Relaxed crystal structures

KAg2VO4 (I4/mcm), relaxed in r2SCAN+rVV10:
{"group": "I4/mcm", "cell": {"a": 6.708, "c": 12.128}, "sites": [["K", "4a", 0, 0, 0.25], ["V", "4b", 0, 0.5, 0.25], ["Ag", "8h", 0.1567, 0.6567, 0], ["O", "16l", 0.1477, 0.6477, 0.1681]]}

KAg2VO4 (C2/c), relaxed in r2SCAN+rVV10:
{"group": "C2/c", "cell": {"a": 9.556, "b": 5.527, "c": 11.125, "beta": 122.69}, "sites": [["K", "4a", 0, 0, 0], ["Ag", "8f", 0.242, 0.4834, 0.1032], ["V", "4e", 0, 0.533, 0.25], ["O", "8f", 0.0979, 0.3485, 0.3965], ["O", "8f", 0.1412, 0.2896, 0.7372]]}

KAg2VO4 (I-42d), relaxed in r2SCAN+rVV10:
{"group": "I-42d", "cell": {"a": 8.259, "c": 6.644}, "sites": [["V", "4a", 0, 0, 0], ["K", "4b", 0, 0, 0.5], ["Ag", "8d", 0.239, 0.25, 0.125], ["O", "16e", 0.1647, -0.0413, 0.1522]]}

CsAg2VO4 (I-42d), relaxed in r2SCAN+rVV10:
{"group": "I-42d", "cell": {"a": 8.399, "c": 7.145}, "sites": [["V", "4a", 0, 0, 0], ["Cs", "4b", 0, 0, 0.5], ["Ag", "8d", 0.2221, 0.25, 0.125], ["O", "16e", 0.1545, -0.0672, 0.1386]]}

KAg2VO4 (I-42m), relaxed in r2SCAN+rVV10:
{"group": "I-42m", "cell": {"a": 5.854, "c": 6.93}, "sites": [["K", "2a", 0, 0, 0], ["Ag", "4d", 0, 0.5, 0.25], ["V", "2b", 0, 0, 0.5], ["O", "8i", 0.1706, 0.1706, 0.3568]]}

CsAg2VO4 (I-42m), relaxed in r2SCAN+rVV10:
{"group": "I-42m", "cell": {"a": 5.861, "c": 7.615}, "sites": [["Cs", "2a", 0, 0, 0], ["Ag", "4d", 0, 0.5, 0.25], ["V", "2b", 0, 0, 0.5], ["O", "8i", 0.1678, 0.1678, 0.3663]]}

KNaAg4V2O8 (P-1), relaxed in r2SCAN+rVV10:
{"group": "P-1", "cell": {"a": 5.705, "b": 5.652, "c": 10.582, "alpha": 115.96, "beta": 116.19, "gamma": 54.12}, "sites": [["K", "1a", 0, 0, 0], ["Na", "1b", 0, 0, 0.5], ["V", "2i", 0.469, 0.532, 0.2583], ["Ag", "2i", 0.774, 0.7293, 0.1134], ["Ag", "2i", 0.2956, 0.2338, 0.4101], ["O", "2i", 0.7741, 0.3952, 0.3973], ["O", "2i", 0.5282, 0.258, 0.1002], ["O", "2i", 0.4274, 0.8427, 0.2374], ["O", "2i", 0.1541, 0.622, 0.2946]]}

RbAg2VO4 (I-42m), relaxed in r2SCAN+rVV10:
{"group": "I-42m", "cell": {"a": 5.829, "c": 7.296}, "sites": [["Rb", "2a", 0, 0, 0], ["Ag", "4d", 0, 0.5, 0.25], ["V", "2b", 0, 0, 0.5], ["O", "8i", 0.1705, 0.1705, 0.363]]}

Rb5Na2Ag8V5O20 (I-4), relaxed in r2SCAN+rVV10:
{"group": "I-4", "cell": {"a": 13.003, "c": 7.307}, "sites": [["Rb", "2a", 0, 0, 0], ["Rb", "8g", 0.3987, 0.7969, -0.0009], ["V", "2b", 0, 0, 0.5], ["V", "8g", 0.4001, 0.8007, 0.4998], ["Na", "2c", 0, 0.5, 0.25], ["Na", "2d", 0, 0.5, 0.75], ["Ag", "8g", 0.4019, 0.299, 0.2567], ["Ag", "8g", 0.4, 0.298, 0.7521], ["O", "8g", 0.1021, 0.0351, 0.3629], ["O", "8g", 0.5022, 0.8372, 0.3652], ["O", "8g", 0.2977, 0.7671, 0.3619], ["O", "8g", 0.4338, 0.6976, 0.6365], ["O", "8g", 0.3683, 0.9037, 0.6358]]}

Cs2Rb3Na2Ag8V5O20 (C2), relaxed in r2SCAN+rVV10:
{"group": "C2", "cell": {"a": 30.068, "b": 5.812, "c": 7.476, "beta": 104.48}, "sites": [["Rb", "2a", 0, 0, 0], ["V", "2b", 0, 0.0052, 0.5], ["Ag", "4c", 0.0007, 0.5037, 0.2477], ["O", "4c", 0.034, 0.1726, 0.399], ["O", "4c", 0.0344, 0.8326, 0.667], ["Rb", "4c", 0.0982, 0.5049, 0.6014], ["V", "4c", 0.0983, 0.5042, 0.1024], ["Na", "4c", 0.0993, 0.007, 0.354], ["Ag", "4c", 0.0995, 0.0042, 0.8514], ["O", "4c", 0.1324, 0.6649, 0.9946], ["O", "4c", 0.064, 0.3265, 0.939], ["O", "4c", 0.1313, 0.3393, 0.2759], ["O", "4c", 0.0658, 0.6854, 0.1998], ["Cs", "4c", 0.1993, 0.0059, 0.199], ["V", "4c", 0.1986, 0.0031, 0.6976], ["Ag", "4c", 0.1989, 0.5039, 0.4551], ["Ag", "4c", 0.1995, 0.5029, 0.9451], ["O", "4c", 0.2332, 0.1658, 0.595], ["O", "4c", 0.1641, 0.831, 0.5334], ["O", "4c", 0.2326, 0.8399, 0.8716], ["O", "4c", 0.1639, 0.1808, 0.7895]]}

Rb5K2Ag8V5O20 (C2), relaxed in r2SCAN+rVV10:
{"group": "C2", "cell": {"a": 30.054, "b": 7.327, "c": 5.932, "beta": 100.33}, "sites": [["Rb", "2a", 0, 0, 0], ["V", "2a", 0, 0.504, 0], ["Ag", "2b", 0, 0.2355, 0.5], ["Ag", "2b", 0, 0.7663, 0.5], ["O", "4c", 0.0325, 0.3677, 0.2024], ["O", "4c", 0.0342, 0.6401, 0.8652], ["Rb", "4c", 0.0978, 0.4996, 0.5913], ["V", "4c", 0.0972, 0, 0.5864], ["Ag", "4c", 0.096, 0.2565, 0.0862], ["Ag", "4c", 0.0988, 0.7459, 0.086], ["O", "4c", 0.1332, 0.8775, 0.7906], ["O", "4c", 0.0648, 0.8533, 0.3944], ["O", "4c", 0.1285, 0.1346, 0.4391], ["O", "4c", 0.0641, 0.1383, 0.7267], ["Rb", "4c", 0.1971, 0.0026, 0.1832], ["V", "4c", 0.1973, 0.5101, 0.1812], ["K", "4c", 0.2029, 0.234, 0.6887], ["Ag", "4c", 0.197, 0.7478, 0.6689], ["O", "4c", 0.2377, 0.4062, 0.3818], ["O", "4c", 0.1644, 0.3537, 0.0137], ["O", "4c", 0.226, 0.6412, 0.0156], ["O", "4c", 0.1637, 0.6484, 0.3202]]}

Cs2Rb3Na2Ag8V5O20 (I-42m), relaxed in r2SCAN+rVV10:
{"group": "I-42m", "cell": {"a": 5.843, "c": 37.138}, "sites": [["Rb", "2a", 0, 0, 0], ["V", "2b", 0, 0, 0.5], ["V", "4e", 0, 0, 0.0974], ["Cs", "4e", 0, 0, 0.1989], ["V", "4e", 0, 0, 0.3015], ["Rb", "4e", 0, 0, 0.4013], ["Na", "4d", 0, 0.5, 0.25], ["Ag", "8h", 0, 0.5, 0.0487], ["Ag", "8h", 0, 0.5, 0.1465], ["O", "8i", 0.1702, 0.1702, 0.4731], ["O", "8i", 0.1705, 0.1705, 0.0707], ["O", "8i", 0.171, 0.171, 0.8758], ["O", "8i", 0.1662, 0.1662, 0.2741], ["O", "8i", 0.1694, 0.1694, 0.6711]]}

Cs2Rb3Na2Ag8V5O20 (I222), relaxed in r2SCAN+rVV10:
{"group": "I222", "cell": {"a": 29.113, "b": 5.816, "c": 7.478}, "sites": [["Rb", "2a", 0, 0, 0], ["V", "2c", 0, 0, 0.5], ["Na", "4j", 0, 0.5, 0.2503], ["Rb", "4e", 0.5998, 0, 0], ["V", "4f", 0.5982, 0, 0.5], ["Ag", "8k", 0.0985, -0.0016, 0.2517], ["Cs", "4e", 0.1986, 0, 0], ["V", "4f", 0.1985, 0, 0.5], ["Ag", "8k", 0.1997, 0.4998, 0.2524], ["O", "8k", 0.0333, 0.1747, 0.3668], ["O", "8k", 0.1319, 0.6623, 0.8582], ["O", "8k", 0.0636, 0.3268, 0.8709], ["O", "8k", 0.2328, 0.1632, 0.362], ["O", "8k", 0.1642, 0.8238, 0.3705]]}
